Relaxed structures: amorphous Ta51Al29Nb20 oxide

A learned potential made each cell by melting and quenching, and DFT then relaxed it at 0 K.

A cell of the glass, with its volume free (Al9Nb6O66Ta15), relaxed in r2SCAN+rVV10:
96
Lattice="10.7178 0 0 0 10.7178 0 0 0 10.7178" pbc="T T T"
O 6.731 1.437 0.344
O 9.429 2.446 0.26
O 1.788 3.351 0.442
Ta 7.583 3.179 0.528
Ta 3.736 3.641 0.58
Ta 10.647 7.201 0.563
O 0.597 8.944 0.716
O 5.831 4.059 0.777
Al 0.714 10.612 0.989
O 8.806 7.745 1.225
O 10.318 5.437 1.257
Al 6.443 5.674 1.342
Al 8.701 0.856 1.4
O 4.529 10.583 1.587
O 7.901 4.82 1.914
O 1.948 0.707 1.952
O 7.697 10.206 2.024
O 1.275 7.062 2.141
O 10.279 0.621 2.203
O 4.278 2.382 2.224
O 7.96 2.317 2.279
O 3.45 4.73 2.261
Al 3.53 0.792 2.715
O 5.609 6.335 2.683
O 0.107 3.38 2.892
Nb 9.617 4.759 2.899
Al 0.831 1.767 2.953
O 5.784 8.79 3.493
Ta 4.002 3.671 3.699
O 2.443 2.342 3.78
Nb 7.027 10.082 3.768
O 6.099 0.97 3.936
O 9.908 6.387 3.945
Ta 1.471 7.426 3.885
O 5.861 3.593 3.984
O 3.26 7.94 4.071
O 3.478 10.618 4.234
Ta 5.317 7.074 4.348
O 8.779 8.978 4.262
O 8.58 0.85 4.427
Ta 7.368 2.497 4.434
O 8.624 3.883 4.378
O 0.696 9.115 4.374
O 0.52 1.188 4.663
O 1.654 5.747 4.758
O 4.188 5.512 4.89
Al 8.736 7.299 4.936
Nb 10.039 10.426 4.882
O 7.053 6.812 5.016
Al 1.901 2.096 5.514
O 3.425 3.315 5.66
Ta 3.301 9.514 5.718
O 4.907 8.422 5.891
O 7.038 9.913 5.894
O 1.08 3.542 6.187
Ta 2.658 5.011 6.18
O 7.153 2.425 6.318
O 9.499 7.606 6.517
O 2.174 8.186 6.501
O 2.347 0.719 6.581
O 9.954 10.354 6.72
O 9.058 5.022 6.946
Al 10.67 4.413 7.203
O 4.311 10.288 7.193
O 1.157 5.698 7.396
Ta 6.122 9.472 7.397
O 3.598 5.965 7.529
O 4.661 2.324 7.678
Al 6.358 1.934 7.8
Ta 9.717 8.778 7.884
O 6.262 5.152 8.149
O 5.901 7.741 8.132
Ta 3.326 1.212 8.271
Ta 7.969 4.449 8.384
Nb 2.017 7.272 8.373
O 6.206 0.352 8.512
O 0.792 8.775 8.473
O 7.94 9.245 8.482
O 1.921 2.438 8.628
O 10.175 3.535 8.643
O 7.362 2.757 9.006
Nb 5.048 6.383 9.125
O 3.53 7.683 9.345
O 9.429 7.753 9.618
O 3.633 10.585 9.596
O 1.051 6.563 9.859
Ta 0.499 2.598 9.996
O 3.903 5.01 10.041
O 0.678 0.788 10.196
O 8.234 4.861 10.155
O 4.234 2.115 10.273
O 6.148 6.631 10.616
Ta 8.074 8.921 10.627
O 6.22 9.341 10.564
Nb 5.21 0.239 10.687
O 9.032 10.468 10.678

A cell of the glass, with its volume free (Al9Nb6O71Ta17), relaxed in r2SCAN+rVV10:
103
Lattice="11.1297 0 0 0 11.1297 0 0 0 11.1297" pbc="T T T"
O 9.88 9.007 0.034
Ta 9.82 2.514 0.056
Ta 8.31 8.093 0.325
O 6.329 4.358 0.521
O 7.458 10.001 0.605
O 0.637 10.875 0.585
Al 2.461 10.954 0.703
O 3.492 4.638 0.847
Nb 11.09 5.811 0.949
O 9.341 6.613 0.889
Nb 6.63 2.339 1.342
O 2.964 9.359 1.252
O 8.401 2.783 1.423
O 4.696 7.045 1.535
O 0.858 7.251 1.643
O 10.875 2.038 1.66
Ta 4.975 5.186 1.83
O 2.764 0.94 1.966
O 5.025 2.983 2.241
O 7.634 8.184 2.23
O 5.551 9.806 2.175
O 0.155 4.611 2.399
O 6.864 0.898 2.514
Ta 4.106 8.652 2.506
Ta 11.055 11.125 2.474
O 9.259 10.638 2.636
O 6.81 5.668 2.671
Nb 7.334 10.156 2.747
Al 3.631 2.048 2.936
O 0.818 9.667 3.091
Al 1.124 7.936 3.197
Ta 0.538 3.014 3.389
O 2.347 3.098 3.52
O 4.297 5.149 3.608
O 2.815 7.619 3.653
O 0.293 1.122 3.913
Ta 7.081 6.944 3.969
O 5.307 7.713 4.03
O 3.881 9.95 4.144
O 11.045 7.369 4.259
O 4.577 1.492 4.358
O 7.068 3.437 4.537
O 6.696 10.247 4.55
O 8.397 8.237 4.655
O 8.442 5.784 4.997
Al 5.06 11.008 5.031
O 11.008 3.492 5.056
O 2.166 5.596 5.097
Ta 3.984 6.36 5.061
Al 5.854 2.389 5.157
O 6.017 6.039 5.487
Ta 9.848 7.399 5.664
Al 3.062 9.542 5.661
O 1.489 10.167 5.921
O 6.373 0.958 6.027
Ta 7.377 4.572 6.041
O 9.461 11.062 5.976
O 3.449 7.915 6.179
O 10.818 5.809 6.321
O 5.569 3.536 6.484
Ta 7.714 10.793 6.52
Al 10.298 3.061 6.596
O 10.512 8.872 6.577
O 4.209 10.571 6.572
Nb 1.368 5.215 6.743
O 8.64 3.412 6.776
O 2.423 3.324 6.93
O 3.862 5.531 6.973
Ta 0.062 10.663 6.995
O 11.007 1.541 7.142
O 7.204 9.108 7.066
O 8.82 7.086 7.397
Nb 4.179 3.513 7.824
O 0.18 3.861 7.84
O 1.7 6.622 7.889
O 1.959 0.616 8.008
O 7.12 5.356 7.977
O 4.337 1.718 8.093
O 5.438 7.483 8.085
Ta 3.547 7.295 8.21
O 7.936 0.309 8.273
Ta 7.307 7.541 8.307
Ta 1.29 2.355 8.487
O 3.153 9.117 8.628
Ta 3.772 10.954 8.599
O 10.985 10.297 8.81
O 5.569 10.585 9.245
O 5.287 4.046 9.282
O 2.615 3.566 9.383
O 7.785 8.965 9.602
Nb 7.013 4.627 9.811
O 3.628 6.291 9.753
O 8.156 3.233 9.861
O 0.221 2.033 9.99
Ta 7.261 10.937 10.027
O 7.445 6.633 10.187
O 3.168 0.238 10.31
Al 2.72 4.985 10.475
Al 10.533 10.493 10.466
O 9.182 0.575 10.614
O 1.115 5.582 10.671
O 6.413 1.317 10.939
O 10.142 4.267 11.065

A cell of the glass, with its volume free (Al9Nb7O71Ta16), relaxed in r2SCAN+rVV10:
103
Lattice="11.2959 0 0 0 11.2959 0 0 0 11.2959" pbc="T T T"
Ta 2.88 9.241 0.04
O 4.07 7.185 0.232
Nb 10.925 8.227 0.286
O 4.747 9.614 0.313
O 2.082 2.243 0.502
O 9.931 2.241 0.591
O 7.191 2.28 0.589
O 9.044 4.661 0.937
O 7.023 7.764 0.853
O 4.745 3.191 1.348
Ta 2.507 3.683 1.516
O 11.101 0.157 1.572
Ta 8.6 3.007 1.659
O 0.791 4.621 1.836
O 2.675 8.692 1.933
O 3.444 5.326 2.16
O 10.809 8.24 2.186
Ta 3.627 7.141 2.4
Al 6.934 8.108 2.576
O 8.728 1.25 2.726
O 6.93 9.842 2.659
O 6.929 3.521 2.88
O 5.343 7.516 3.099
Ta 5.039 2.709 3.166
O 3.163 2.763 3.188
O 0.207 2.451 3.259
Ta 10.96 0.621 3.379
O 5.873 1.045 3.403
Ta 11.25 4.407 3.513
O 8.328 7.654 3.532
Ta 7.548 0.01 3.553
O 9.215 3.769 3.633
O 9.56 10.318 3.578
Nb 9.996 8.476 3.892
O 1 10.898 4.134
O 10.598 6.126 4.197
O 2.943 6.975 4.186
O 1.455 4.644 4.494
Ta 7.542 3.878 4.731
O 5.512 3.719 4.774
O 3.656 9.497 4.775
O 10.044 1.316 5.01
O 7.79 5.67 5.064
Ta 4.436 7.886 5.338
O 11.185 8.296 5.344
Al 2.269 10.463 5.295
O 7.724 11.164 5.367
Al 2.629 5.475 5.545
O 6.289 8.233 5.454
O 8.831 8.894 5.712
O 2.773 0.798 5.758
O 4.42 5.895 5.767
O 7.719 2.388 5.907
Al 11.124 6.402 5.935
Nb 7.839 7.29 6.059
O 3.104 3.878 6.296
Ta 9.09 0.836 6.499
O 10.766 4.694 6.519
O 1.551 6.568 6.519
Al 4.826 4.271 6.558
O 1.753 9.604 6.741
O 9.698 6.982 6.928
O 6.636 4.254 7.01
O 10.372 10.84 6.96
Nb 3 2 7.098
O 4.943 2.337 7.056
O 3.928 8.078 7.101
Nb 10.208 8.945 7.32
Al 6.661 2.291 7.505
O 7.116 6.738 7.639
O 9.659 2.251 7.711
O 1.276 2.815 7.692
O 7.466 0.651 7.844
Ta 2.144 8.166 7.89
Ta 10.951 3.581 7.979
O 4.573 4.838 8.386
O 0.248 8.247 8.444
O 8.828 9.357 8.421
O 2.862 1.036 8.634
Ta 6.563 5.214 8.786
O 2.479 6.479 9.03
Al 7.884 10.725 9.103
O 6.627 2.982 9.151
O 2.937 9.015 9.413
O 5.589 6.908 9.549
O 10.788 4.392 9.65
O 8.189 5.148 9.605
O 6.715 9.679 9.851
O 0.565 1.157 9.966
Nb 3.809 5.772 10.013
O 8.895 0.392 10.143
Al 2.463 1.184 10.386
O 4.318 1.685 10.519
Al 9.585 5.208 10.638
O 5.625 4.728 10.659
Ta 5.894 8.343 10.812
Ta 5.694 2.825 10.855
O 9.93 6.894 10.857
O 10.561 9.857 10.866
Nb 10.523 0.585 11.035
O 2.905 4.56 11.063
O 1.372 7.9 11.21
O 2.31 10.95 11.283

A cell of the glass, with its volume free (Al9Nb6O66Ta15), relaxed in r2SCAN+rVV10:
96
Lattice="10.8739 0 0 0 10.8739 0 0 0 10.8739" pbc="T T T"
Ta 10.509 1.836 0.002
O 2.682 6.026 0.131
O 1.489 3.139 0.254
O 0.972 0.504 0.637
O 7.324 5.073 0.591
O 3.774 1.301 0.738
O 5.9 7.583 0.94
O 6.935 1.866 1.021
O 0.892 8.399 1.049
O 0.254 5.806 1.076
Al 2.195 1.772 1.181
Ta 4.104 7.134 1.169
O 7.48 10.099 1.426
O 9.919 2.441 1.655
O 8.924 7.266 1.716
O 3.415 8.479 2.22
Ta 8.004 5.611 2.311
O 4.362 5.683 2.437
Nb 10.732 7.37 2.354
O 1.657 2.347 2.716
O 7.852 3.813 2.862
O 10.122 9.127 3.034
Ta 8.402 9.902 3.026
Al 8.899 2.433 3.073
O 9.75 5.674 3.36
O 8.529 0.78 3.508
O 6.814 6.315 3.454
O 2.863 10.849 3.512
Al 3.657 9.249 3.84
O 0.924 7.05 3.888
Nb 2.361 1.585 4.224
O 3.825 2.914 4.187
Nb 4.973 5.937 4.211
O 4.956 7.922 4.178
O 7.367 9.111 4.317
O 9.764 2.982 4.505
Ta 10.412 4.632 4.851
O 3.377 6.097 5.094
O 4.848 10.16 5.07
O 1.327 4.392 5.181
O 5.653 4.406 5.171
Al 1.995 7.161 5.292
O 2.579 8.831 5.271
O 0.904 1.47 5.411
Ta 6.015 8.707 5.733
Nb 4.642 2.939 5.877
O 3.508 1.244 5.961
O 6.198 6.748 6.059
O 6.161 1.757 6.257
O 9.722 5.195 6.469
Ta 3.53 10.25 6.64
O 1.341 6.457 6.812
O 3.296 3.812 6.932
Al 1.667 4.563 6.989
O 4.575 8.627 7.027
O 7.391 9.213 6.972
Nb 0.371 1.096 7.248
O 9.777 10.856 7.16
O 8.705 2.653 7.261
O 1.728 10.623 7.293
O 0.333 3.378 7.449
O 9.773 8.034 7.669
O 5.671 3.737 7.81
Ta 6.162 5.894 7.758
Nb 7.026 2.089 7.886
O 4.573 0.072 8.008
O 7.926 5.314 8.079
Al 0.3 7.119 8.09
Ta 9.468 4.198 8.242
Ta 8.774 9.505 8.238
O 4.306 5.818 8.354
O 7.634 0.447 8.601
Al 3.942 3.992 8.737
O 2.171 4.919 8.875
O 6.399 7.266 8.897
O 10.637 5.726 9.049
O 0.39 1.37 9.076
O 3.396 2.307 9.052
O 1.566 7.83 9.17
Al 3.064 6.709 9.328
O 7.826 3.287 9.452
O 10.413 9.639 9.575
O 5.939 1.718 9.693
Ta 4.079 0.763 9.807
O 2.703 10.307 9.834
O 7.713 9.21 9.853
O 10.231 3.638 10.032
O 4.137 7.865 10.152
Al 5.966 8.405 10.201
O 4.918 4.11 10.344
Ta 1.127 9.465 10.405
Ta 0.983 4.877 10.525
O 5.499 10.18 10.45
O 9.072 0.711 10.639
Ta 7.176 0.282 10.682
Ta 6.561 3.45 10.867

A cell of the glass, with its volume free (Al9Nb6O71Ta17), relaxed in r2SCAN+rVV10:
103
Lattice="10.9615 0 0 0 10.9615 0 0 0 10.9615" pbc="T T T"
Nb 1.471 0.53 0.088
O 7.882 1.204 0.2
O 3.75 0.278 0.272
O 5.205 5.558 0.367
O 0.702 7.183 0.387
O 8.468 9.366 0.383
Nb 10.028 6.091 0.637
O 3.493 3.46 0.827
O 2.03 9.712 0.872
O 10.612 0.072 1.302
O 1.843 1.663 1.407
Ta 1.811 3.728 1.604
Ta 7.325 8.256 1.569
O 2.639 5.599 1.741
O 8.669 6.899 1.653
O 5.77 10.055 1.742
Ta 4.247 6.488 1.795
Nb 3.835 10.086 1.869
O 0.097 5.098 1.972
O 3.676 8.312 2.294
O 5.999 1.815 2.47
O 8.429 3.917 2.488
O 6.01 7.247 2.537
O 10.925 2.686 2.59
Al 10.259 1.077 2.73
O 5.454 4.829 2.902
O 7.824 9.41 2.983
Ta 6.87 0.162 3.077
O 8.506 1.089 3.091
Ta 6.736 3.468 3.053
Al 10.06 4.115 3.085
O 3.444 10.953 3.415
O 2.213 3.902 3.573
O 3.944 6.356 3.886
O 1.101 6.636 3.909
O 10.703 0.382 4.254
O 7.597 5.877 4.255
O 1.439 9.392 4.449
Ta 2.372 5.491 4.543
O 9.842 7.841 4.541
Ta 5.824 6.275 4.632
O 10.096 4.897 4.657
O 6.044 10.864 4.688
O 6.832 3.24 4.868
Al 2.649 10.575 4.949
O 5.719 8.024 5.131
Al 9.038 6.32 5.176
Nb 0.57 7.991 5.215
O 2.127 1.091 5.705
O 10.661 2.695 5.724
Al 5.517 9.623 5.833
Nb 10.023 0.912 5.873
O 2.482 7.118 6.023
O 1.614 4.753 6.126
O 5.239 5.236 6.121
O 3.714 9.617 6.083
O 8.354 1.588 6.277
O 9.45 9.985 6.369
Al 7.611 3.172 6.455
O 8.031 7.172 6.475
Ta 10.803 4.381 6.595
O 10.442 6.437 6.575
O 8.644 4.604 6.769
Al 8.112 8.905 6.886
O 1.015 8.934 7.029
O 6.606 9.623 7.138
O 3.425 3.268 7.173
O 0.261 0.556 7.422
Ta 2.277 1.852 7.401
Al 4.917 4.129 7.491
Ta 3.004 8.244 7.475
O 3.887 0.747 7.564
O 6.395 3.106 7.757
O 0.716 3.063 8.024
Ta 8.937 6.35 8.129
O 4.591 7.452 8.139
Ta 10.597 9.819 8.129
O 9.28 8.342 8.185
O 10.324 4.928 8.493
O 7.126 6.172 8.829
O 1.89 7.338 8.79
O 9.142 10.782 8.995
O 8.706 2.654 9.061
O 4.693 4.889 9.092
O 3.25 9.558 9.078
Ta 4.311 0.386 9.349
O 6.195 0.324 9.372
O 2.255 1.197 9.374
Ta 6.899 2.171 9.601
O 4.752 2.297 9.632
Ta 10.471 3.301 9.677
Ta 5.496 6.664 9.665
O 0.573 9.692 9.799
O 9.488 6.759 9.929
O 10.797 1.447 10.284
Ta 1.968 8.197 10.465
Al 4.755 3.841 10.637
Nb 9.207 0.011 10.846
O 0.995 3.813 10.812
O 6.304 7.914 10.85
O 6.511 3.423 10.893
O 9.478 4.399 10.921
O 3.663 7.411 10.898

A cell of the glass, with its volume free (Al9Nb6O66Ta15), relaxed in r2SCAN+rVV10:
96
Lattice="11.0324 0 0 0 11.0324 0 0 0 11.0324" pbc="T T T"
O 1.246 6.456 0.591
O 2.022 8.904 0.635
O 9.076 10.648 0.565
Nb 6.435 2.488 0.67
Al 3.054 1.999 0.82
Ta 10.435 6.546 0.765
O 8.268 3.002 0.884
O 6.402 4.979 0.877
O 3.903 6.073 0.99
O 6.617 0.702 1.16
O 10.411 4.673 1.285
O 9.12 7.982 1.31
O 3.175 0.409 1.589
O 10.949 1.635 1.569
Nb 2.665 7.455 1.577
Al 9.976 0.213 1.916
Ta 9.795 3.057 1.945
O 2.783 3.1 2.118
O 4.065 8.762 2.133
O 5.907 3.019 2.367
O 8.753 1.179 2.823
O 10.46 6.731 2.843
Ta 5.842 5.014 2.865
O 5.941 6.947 2.855
O 10.297 9.925 2.979
Ta 3.652 10.33 2.999
Ta 6.978 0.292 3.063
O 1.909 7.241 3.237
Nb 9.369 8.333 3.335
O 7.5 9.542 3.321
O 5.13 0.426 3.386
O 4.192 4.853 3.622
O 9.56 3.394 3.776
Ta 2.766 3.443 3.95
O 7.212 4.822 4.056
O 2.116 10.275 4.127
O 1.709 1.899 4.347
O 1.456 4.733 4.342
O 8.095 7.265 4.432
Ta 0.527 6.374 4.525
Nb 6.183 7.908 4.505
O 4.806 9.241 4.586
O 7.207 1.228 4.721
O 10.515 8.155 4.881
O 10.408 1.071 5.143
Ta 8.839 2.095 5.075
Al 8.307 5.429 5.348
O 10.064 5.583 5.28
Ta 1.148 0.306 5.382
O 3.924 2.965 5.367
O 5.462 6.555 5.549
O 8.306 3.663 6.1
O 1.392 7.13 6.103
O 6.751 8.991 6.162
O 5.175 0.57 6.339
O 0.392 10.001 6.455
Al 3.977 1.795 6.595
O 2.433 0.861 6.706
O 3.339 9.09 6.674
Ta 5.169 9.809 6.725
O 7.479 6.057 6.845
Al 0.042 8.3 6.765
O 8.628 1.485 7.011
O 3.551 5.749 7.127
Ta 5.512 5.738 7.399
Ta 2.845 7.495 7.506
O 9.704 7.469 7.527
O 5.881 3.812 7.556
O 5.011 7.625 7.915
O 0.289 1.542 8.139
Ta 7.89 3.1 8.136
Al 9.699 0.916 8.332
O 3.744 2.191 8.318
O 1.126 8.076 8.275
O 8.877 4.586 8.48
Ta 8.49 6.555 8.577
O 5.219 10.108 8.62
Nb 1.955 1.169 8.822
O 9.669 10.318 8.904
O 6.602 6.004 9.109
Al 4.839 3.225 9.242
O 8.855 2.043 9.353
Al 4.875 8.619 9.411
O 1.891 10.483 9.364
O 4.424 4.955 9.453
O 3.179 8.027 9.451
O 7.931 8.218 9.51
O 6.555 2.923 9.688
Al 1.564 8.801 9.918
O 9.485 6.195 10.231
Ta 9.251 9.266 10.37
O 1.992 2.016 10.45
O 10.905 8.409 10.537
Nb 5.333 6.011 10.771
O 5.564 7.854 10.794
O 4.544 2.553 10.984
